Relaxed point defects in MgWN2 (P63/mmc)

Each is one defect in a periodic cell, named by the atoms that it adds and removes. Nearby atoms may have rearranged, and its site needn't be the most stable one. Unless it was free, the lattice is the bulk crystal's, which may come from another functional.

One interstitial H atom (HMg14N28W14), relaxed in r2SCAN with the lattice free:
57
Lattice="5.8384 5.0562 0 1.4596 -7.5843 0 0 0 -10.5795" pbc="T T T"
N 1.461 -5.877 -9.253
N 5.82 -3.379 -9.253
N 1.478 -0.853 -9.253
N 4.371 -0.839 -9.251
N 2.926 1.692 -9.251
N 5.84 1.678 -9.251
N 2.92 -3.37 -9.245
W 1.462 -4.206 -7.948
W 4.373 -4.214 -7.948
W 2.924 -1.69 -7.948
W 5.785 -1.653 -7.948
H 0 0.001 -7.948
W 4.379 0.844 -7.948
W 1.514 0.874 -7.948
W 5.838 3.31 -7.948
N 2.92 -3.37 -6.651
N 1.461 -5.877 -6.644
N 5.82 -3.379 -6.644
N 1.478 -0.853 -6.644
N 4.371 -0.839 -6.646
N 2.926 1.692 -6.646
N 5.84 1.678 -6.646
Mg 2.916 -5.051 -5.29
Mg 1.465 -2.526 -5.29
Mg 4.377 -2.532 -5.29
Mg 0 0.001 -5.296
Mg 2.92 -0.001 -5.287
Mg 5.841 0.002 -5.287
Mg 4.377 2.53 -5.287
N 1.459 -4.211 -3.956
N 4.378 -4.214 -3.956
N 2.922 -1.685 -3.956
N 5.839 -1.685 -3.957
N 1.46 0.844 -3.957
N 4.379 0.844 -3.957
N 5.839 3.372 -3.957
W 1.461 -5.897 -2.658
W 2.92 -3.37 -2.658
W 5.838 -3.37 -2.658
W 1.46 -0.843 -2.658
W 4.38 -0.841 -2.658
W 2.92 1.685 -2.658
W 5.838 1.687 -2.658
N 1.459 -4.211 -1.361
N 4.378 -4.214 -1.361
N 2.922 -1.685 -1.361
N 5.839 -1.685 -1.36
N 1.46 0.844 -1.36
N 4.379 0.844 -1.36
N 5.839 3.372 -1.36
Mg 2.916 -5.051 -0.027
Mg 1.465 -2.526 -0.027
Mg 4.377 -2.532 -0.027
Mg 0 0.001 -0.021
Mg 2.92 -0.001 -0.029
Mg 5.841 0.002 -0.029
Mg 4.377 2.53 -0.029
